Relaxed structures: Pm-3m TmIn3(100) on R-3m CuAlO2(01-12)

4 cells of TmIn3(100) on 5 of CuAlO2(01-12), with [011] along [20-2-1]; the film is strained by +2.1% and −1.6% in the plane and −0.1% along its normal. The learned potential PET-MAD placed the film on the substrate, for up to three pairs of terminations. DFT then relaxed up to 6 Å on each side of the interface, with the rest of the substrate held and the rest of the film rigid, and the same atoms of each slab alone.

The interface (40 Al, 40 Cu, 36 In, 80 O and 12 Tm atoms), relaxed in r2SCAN+rVV10:
208
Lattice="2.8343 5.8806 0 -11.3372 5.8806 0 0 0 44.8" pbc="T T F"
O -4.253 2.818 6.603
O -1.418 2.818 6.603
O -9.921 8.699 6.603
O -7.087 8.699 6.603
O -4.253 8.699 6.603
Cu -1.417 1.032 7.092
Cu -9.92 6.912 7.092
Cu -7.086 6.912 7.092
Cu -4.251 6.912 7.092
Cu -1.417 6.912 7.092
Al -5.669 3.791 7.168
Al -2.835 3.791 7.168
Al -0.001 3.791 7.168
Al -8.504 9.671 7.168
Al -5.669 9.671 7.168
O -7.087 5.087 7.513
O -4.252 5.087 7.513
O -1.418 5.087 7.513
O 1.416 5.087 7.513
O -7.087 10.967 7.513
O -5.67 3.541 9.001
O -2.835 3.541 9.001
O -0.001 3.541 9.001
O -8.504 9.421 9.001
O -5.67 9.421 9.001
Al -7.087 4.711 9.443
Al -4.253 4.711 9.443
Al -1.418 4.711 9.443
Al 1.416 4.711 9.443
Al -7.087 10.591 9.443
Cu -2.833 1.752 9.473
Cu 0.001 1.752 9.473
Cu -8.502 7.633 9.473
Cu -5.668 7.633 9.473
Cu -2.833 7.633 9.473
O -8.503 5.853 9.951
O -5.669 5.853 9.951
O -2.835 5.853 9.951
O 0 5.853 9.951
O -8.503 11.734 9.951
O -7.086 4.255 11.299
O -4.252 4.255 11.299
O -1.417 4.255 11.299
O 1.417 4.255 11.299
O -7.086 10.135 11.299
Cu -4.252 2.466 11.809
Cu -1.417 2.466 11.809
Al -8.503 5.406 11.809
Al -5.669 5.406 11.809
Al -2.834 5.406 11.809
Al 0 5.406 11.809
Cu -9.92 8.346 11.809
Cu -7.086 8.346 11.809
Cu -4.252 8.346 11.809
Al -8.503 11.286 11.809
O -9.92 6.558 12.327
O -7.086 6.558 12.327
O -4.252 6.558 12.327
O -1.417 6.557 12.327
O 1.417 6.557 12.327
O -8.503 4.937 13.648
O -5.669 4.937 13.648
O -2.834 4.937 13.648
O 0 4.937 13.648
O -8.503 10.818 13.648
Cu -5.669 3.148 14.166
Cu -2.834 3.148 14.166
Cu 0 3.148 14.166
Al -9.92 6.089 14.166
Al -7.086 6.089 14.166
Al -4.252 6.089 14.166
Al -1.417 6.089 14.166
Al 1.417 6.089 14.166
Cu -8.503 9.029 14.166
Cu -5.669 9.029 14.166
O 0 1.36 14.684
O -8.503 7.241 14.684
O -5.669 7.241 14.684
O -2.834 7.241 14.684
O 0 7.241 14.684
O -9.92 5.62 16.006
O -7.086 5.62 16.006
O -4.251 5.62 16.006
O -1.417 5.62 16.006
O 1.417 5.62 16.006
Al 0 0.891 16.524
Cu -7.086 3.832 16.524
Cu -4.252 3.831 16.524
Cu -1.417 3.831 16.524
Cu 1.417 3.831 16.524
Al -8.503 6.772 16.524
Al -5.669 6.772 16.524
Al -2.834 6.772 16.524
Al 0 6.772 16.524
Cu -7.086 9.712 16.524
O -1.417 2.043 17.042
O -9.92 7.924 17.042
O -7.086 7.924 17.042
O -4.252 7.924 17.042
O -1.417 7.924 17.042
O 0 0.422 18.363
O -8.503 6.303 18.363
O -5.669 6.303 18.363
O -2.834 6.303 18.363
O 0 6.303 18.363
Al -1.417 1.574 18.881
Cu -8.503 4.515 18.881
Cu -5.669 4.515 18.881
Cu -2.834 4.515 18.881
Cu 0 4.515 18.881
Al -9.92 7.455 18.881
Al -7.086 7.455 18.881
Al -4.252 7.455 18.881
Al -1.417 7.455 18.881
Cu -8.503 10.395 18.881
O -2.83 2.731 19.395
O -0.005 2.735 19.41
O -8.506 8.61 19.413
O -5.667 8.604 19.407
O -2.839 8.607 19.4
O -1.407 1.131 20.74
O -7.108 6.962 20.721
O -4.253 6.962 20.694
O -1.405 6.978 20.704
O -9.934 7.004 20.754
Al -2.833 2.263 21.218
Cu -9.918 5.203 21.191
Cu -7.094 5.162 21.212
Cu -4.268 5.176 21.175
Cu -1.414 5.202 21.224
Cu 1.415 5.226 21.227
Al -2.858 8.092 21.223
Al -0.003 2.289 21.269
Al -8.499 8.129 21.269
Al -5.669 8.082 21.25
O -4.279 3.404 21.719
O -7.037 9.311 21.731
O -1.448 3.441 21.801
O 1.397 3.452 21.75
O -4.251 9.28 21.824
O -2.825 7.538 23.01
O -5.685 7.566 23.018
O -2.842 1.778 23.061
O -8.508 7.776 23.127
O 0.002 1.895 23.18
Al -4.304 2.873 23.462
Al -7.055 8.907 23.54
Al -1.481 3.004 23.643
Al 1.453 3.114 23.597
Cu -0.033 5.878 23.556
Cu -11.275 5.976 23.641
Al -4.248 8.666 23.621
O -8.429 10.08 24.023
O -0.068 4.141 24.232
Cu -3.089 5.93 24.166
O -3.006 3.91 24.283
O -5.642 3.675 24.386
Cu -5.768 6.235 24.572
O -5.646 9.335 24.643
Cu -8.303 6.95 24.918
Tm -4.441 4.149 26.117
Tm -0.345 4.787 26.334
In -1.898 1.899 26.533
Tm -5.88 8.252 26.506
In -7.374 5.349 26.62
In -2.909 6.868 26.561
In -8.888 9.229 26.604
Tm -10.405 6.424 26.66
In -2.456 4.362 28.703
In -3.716 8.929 28.7
In 0.293 2.802 28.817
In 1.681 5.733 28.814
In -5.175 5.963 28.771
In -0.999 7.348 28.823
In -6.719 10.234 28.834
In -8.111 7.307 28.89
In -1.765 2.136 31.101
Tm -4.556 3.68 31.08
In -7.376 5.144 31.084
Tm -0.357 5.053 31.09
Tm -10.275 6.527 31.087
In -3.139 6.594 31.076
Tm -5.942 8.091 31.072
In -8.857 9.474 31.104
In 0.385 2.897 33.349
In -2.449 4.368 33.349
In -5.283 5.838 33.349
In 1.802 5.838 33.349
In -8.118 7.308 33.349
In -1.032 7.308 33.349
In -3.866 8.778 33.349
In -6.7 10.248 33.349
Tm -4.577 3.631 35.616
Tm -0.325 5.101 35.616
Tm -10.245 6.571 35.616
Tm -5.994 8.042 35.616
In -1.743 2.163 35.742
In -7.412 5.104 35.742
In -3.16 6.574 35.742
In -8.829 9.514 35.742
In 0.387 2.895 38.089
In -2.449 4.365 38.102
In -5.282 5.836 38.089
In 1.803 5.836 38.102
In -8.117 7.306 38.102
In -1.03 7.306 38.089
In -3.866 8.776 38.102
In -6.699 10.246 38.089

The strained slab of Pm-3m TmIn3(100) alone (36 In and 12 Tm atoms), relaxed in r2SCAN+rVV10:
48
Lattice="2.8343 5.8806 0 -11.3372 5.8806 0 0 0 25.6" pbc="T T F"
In -1.813 2.188 7.023
In -7.481 5.128 7.023
In -3.23 6.598 7.023
In -8.898 9.538 7.023
Tm -4.647 3.658 7.202
Tm -0.395 5.128 7.202
Tm -10.316 6.598 7.202
Tm -6.064 8.068 7.202
In 0.313 2.923 9.365
In -2.521 4.393 9.38
In -5.355 5.863 9.365
In 1.73 5.863 9.38
In -8.19 7.333 9.38
In -1.104 7.333 9.365
In -3.938 8.803 9.38
In -6.773 10.273 9.365
In -1.812 2.187 11.677
Tm -4.646 3.657 11.665
In -7.481 5.128 11.677
Tm -0.395 5.128 11.665
Tm -10.315 6.598 11.665
In -3.229 6.598 11.677
Tm -6.063 8.068 11.665
In -8.898 9.538 11.677
In 0.314 2.922 13.93
In -2.52 4.393 13.93
In -5.354 5.863 13.93
In 1.731 5.863 13.93
In -8.189 7.333 13.93
In -1.103 7.333 13.93
In -3.937 8.803 13.93
In -6.771 10.273 13.93
Tm -4.648 3.656 16.198
Tm -0.396 5.126 16.198
Tm -10.316 6.596 16.198
Tm -6.065 8.067 16.198
In -1.814 2.188 16.324
In -7.483 5.129 16.324
In -3.231 6.599 16.324
In -8.9 9.539 16.324
In 0.316 2.92 18.67
In -2.52 4.391 18.684
In -5.353 5.861 18.67
In 1.732 5.861 18.684
In -8.188 7.331 18.684
In -1.101 7.331 18.67
In -3.937 8.801 18.684
In -6.77 10.271 18.67

The interface (40 Al, 40 Cu, 36 In, 80 O and 12 Tm atoms), relaxed in r2SCAN+rVV10:
208
Lattice="2.8343 5.8806 0 -11.3372 5.8806 0 0 0 44.8" pbc="T T F"
O -4.253 2.818 6.608
O -1.418 2.818 6.608
O -9.921 8.699 6.608
O -7.087 8.699 6.608
O -4.253 8.699 6.608
Cu -1.417 1.032 7.096
Cu -9.92 6.912 7.096
Cu -7.086 6.912 7.096
Cu -4.251 6.912 7.096
Cu -1.417 6.912 7.096
Al -5.669 3.791 7.173
Al -2.835 3.791 7.173
Al -0.001 3.791 7.173
Al -8.504 9.671 7.173
Al -5.669 9.671 7.173
O -7.087 5.087 7.518
O -4.252 5.087 7.518
O -1.418 5.087 7.518
O 1.416 5.087 7.518
O -7.087 10.967 7.518
O -5.67 3.541 9.006
O -2.835 3.541 9.006
O -0.001 3.541 9.006
O -8.504 9.421 9.006
O -5.67 9.421 9.006
Al -7.087 4.711 9.448
Al -4.253 4.711 9.448
Al -1.418 4.711 9.448
Al 1.416 4.711 9.448
Al -7.087 10.591 9.448
Cu -2.833 1.752 9.478
Cu 0.001 1.752 9.478
Cu -8.502 7.633 9.478
Cu -5.668 7.633 9.478
Cu -2.833 7.633 9.478
O -8.503 5.853 9.955
O -5.669 5.853 9.955
O -2.835 5.853 9.955
O 0 5.853 9.955
O -8.503 11.734 9.955
O -7.086 4.255 11.303
O -4.252 4.255 11.303
O -1.417 4.255 11.303
O 1.417 4.255 11.303
O -7.086 10.135 11.303
Cu -4.252 2.466 11.813
Cu -1.417 2.466 11.813
Al -8.503 5.406 11.813
Al -5.669 5.406 11.813
Al -2.834 5.406 11.813
Al 0 5.406 11.813
Cu -9.92 8.346 11.813
Cu -7.086 8.346 11.813
Cu -4.252 8.346 11.813
Al -8.503 11.286 11.813
O -9.92 6.558 12.331
O -7.086 6.558 12.331
O -4.252 6.558 12.331
O -1.417 6.557 12.331
O 1.417 6.557 12.331
O -8.503 4.937 13.653
O -5.669 4.937 13.653
O -2.834 4.937 13.653
O 0 4.937 13.653
O -8.503 10.818 13.653
Cu -5.669 3.148 14.171
Cu -2.834 3.148 14.171
Cu 0 3.148 14.171
Al -9.92 6.089 14.171
Al -7.086 6.089 14.171
Al -4.252 6.089 14.171
Al -1.417 6.089 14.171
Al 1.417 6.089 14.171
Cu -8.503 9.029 14.171
Cu -5.669 9.029 14.171
O 0 1.36 14.689
O -8.503 7.241 14.689
O -5.669 7.241 14.689
O -2.834 7.241 14.689
O 0 7.241 14.689
O -9.92 5.62 16.01
O -7.086 5.62 16.01
O -4.251 5.62 16.01
O -1.417 5.62 16.01
O 1.417 5.62 16.01
Al 0 0.891 16.529
Cu -7.086 3.832 16.529
Cu -4.252 3.831 16.529
Cu -1.417 3.831 16.529
Cu 1.417 3.831 16.529
Al -8.503 6.772 16.529
Al -5.669 6.772 16.529
Al -2.834 6.772 16.529
Al 0 6.772 16.529
Cu -7.086 9.712 16.529
O -1.417 2.043 17.047
O -9.92 7.924 17.047
O -7.086 7.924 17.047
O -4.252 7.924 17.047
O -1.417 7.924 17.047
O 0 0.422 18.368
O -8.503 6.303 18.368
O -5.669 6.303 18.368
O -2.834 6.303 18.368
O 0 6.303 18.368
Al -1.417 1.574 18.886
Cu -8.503 4.515 18.886
Cu -5.669 4.515 18.886
Cu -2.834 4.515 18.886
Cu 0 4.515 18.886
Al -9.92 7.455 18.886
Al -7.086 7.455 18.886
Al -4.252 7.455 18.886
Al -1.417 7.455 18.886
Cu -8.503 10.395 18.886
O -2.838 2.73 19.406
O -0.003 2.726 19.393
O -8.502 8.607 19.395
O -5.668 8.607 19.401
O -2.834 8.609 19.407
O -1.421 1.121 20.735
O -9.923 6.99 20.729
O -7.085 6.992 20.732
O -4.251 6.994 20.743
O -1.418 7.001 20.744
Al -0.003 2.26 21.235
Cu -9.922 5.208 21.234
Cu -7.085 5.215 21.233
Cu 1.412 5.222 21.218
Al -8.501 8.14 21.235
Al -2.84 2.268 21.26
Cu -4.253 5.216 21.261
Cu -1.417 5.223 21.25
Al -5.672 8.138 21.25
Al -2.832 8.142 21.261
O -1.414 3.432 21.726
O 1.409 3.434 21.683
O -7.084 9.3 21.725
O -4.251 9.311 21.725
O -4.258 3.431 21.764
O -2.823 1.833 23.135
O 0.013 1.853 23.117
O -8.528 7.712 23.099
O -5.671 7.719 23.133
O -2.844 7.722 23.147
Al 1.427 3.102 23.494
Al -4.271 8.957 23.538
Al -4.247 3.062 23.61
Al -1.408 3.073 23.551
Cu -8.511 5.913 23.622
Al -7.106 8.943 23.576
Cu -0.019 0.045 23.657
Cu -2.841 5.914 23.674
Cu 0.016 5.908 23.691
Cu -5.659 5.922 23.755
O -8.519 9.994 24.05
O -2.807 4.102 24.119
O -5.683 9.992 24.106
O -5.703 4.075 24.185
O 0.018 4.081 24.153
In -0.681 0.728 26.354
In -4.79 6.657 26.414
In -7.693 7.854 26.404
In -3.488 1.982 26.523
In -9.106 4.999 26.455
In -2.154 5.136 26.541
In -6.111 3.556 26.586
In 0.727 3.625 26.603
In -6.941 5.872 28.723
In -8.393 10.185 28.737
In -1.383 2.798 28.757
Tm -9.84 7.255 28.82
Tm -5.53 8.783 28.845
Tm -4.153 4.348 28.906
Tm 0.089 5.759 28.884
In -2.724 7.267 28.91
In -0.595 0.631 31.093
In -3.425 2.119 31.113
In -6.283 3.611 31.11
In 0.808 3.573 31.081
In -2.022 5.044 31.115
In -9.102 5.075 31.073
In -4.889 6.547 31.107
In -7.701 8.018 31.079
In -1.317 2.858 33.357
Tm -4.152 4.329 33.357
In -6.986 5.799 33.357
Tm 0.1 5.799 33.357
Tm -9.82 7.269 33.357
In -2.734 7.269 33.357
Tm -5.569 8.739 33.357
In -8.403 10.209 33.357
In -0.611 0.655 35.687
In -3.447 2.124 35.692
In -6.279 3.595 35.687
In 0.804 3.594 35.692
In -9.116 5.064 35.692
In -2.028 5.065 35.687
In -4.864 6.534 35.692
In -7.697 8.006 35.687
Tm -4.155 4.329 37.92
Tm 0.097 5.799 37.92
Tm -9.823 7.269 37.92
Tm -5.572 8.739 37.92
In -1.321 2.859 38.064
In -6.99 5.799 38.064
In -2.738 7.269 38.064
In -8.407 10.209 38.064

The strained slab of Pm-3m TmIn3(100) alone (36 In and 12 Tm atoms), relaxed in r2SCAN+rVV10:
48
Lattice="2.8343 5.8806 0 -11.3372 5.8806 0 0 0 25.6" pbc="T T F"
In -0.624 0.65 7.042
In -6.292 3.59 7.043
In -2.041 5.061 7.042
In -7.71 8.001 7.042
In -3.458 2.12 7.059
In 0.793 3.591 7.059
In -9.127 5.061 7.06
In -4.875 6.531 7.059
In -1.333 2.856 9.376
In -7.001 5.796 9.376
In -2.75 7.266 9.377
In -8.419 10.207 9.377
Tm -4.166 4.326 9.489
Tm 0.084 5.796 9.49
Tm -9.835 7.266 9.489
Tm -5.584 8.736 9.489
In -0.624 0.651 11.716
In -3.458 2.121 11.707
In -6.292 3.592 11.716
In 0.794 3.591 11.707
In -9.127 5.061 11.707
In -2.041 5.061 11.716
In -4.875 6.532 11.707
In -7.709 8.001 11.716
In -1.331 2.856 13.977
Tm -4.166 4.327 13.977
In -7 5.797 13.977
Tm 0.086 5.797 13.977
Tm -9.834 7.267 13.977
In -2.749 7.267 13.977
Tm -5.583 8.737 13.977
In -8.417 10.207 13.977
In -0.625 0.653 16.307
In -3.461 2.122 16.311
In -6.294 3.593 16.307
In 0.79 3.592 16.311
In -9.13 5.062 16.311
In -2.042 5.063 16.307
In -4.878 6.532 16.311
In -7.711 8.004 16.307
Tm -4.169 4.327 18.54
Tm 0.082 5.797 18.54
Tm -9.838 7.267 18.54
Tm -5.586 8.737 18.54
In -1.335 2.857 18.684
In -7.004 5.797 18.684
In -2.752 7.267 18.684
In -8.421 10.207 18.684
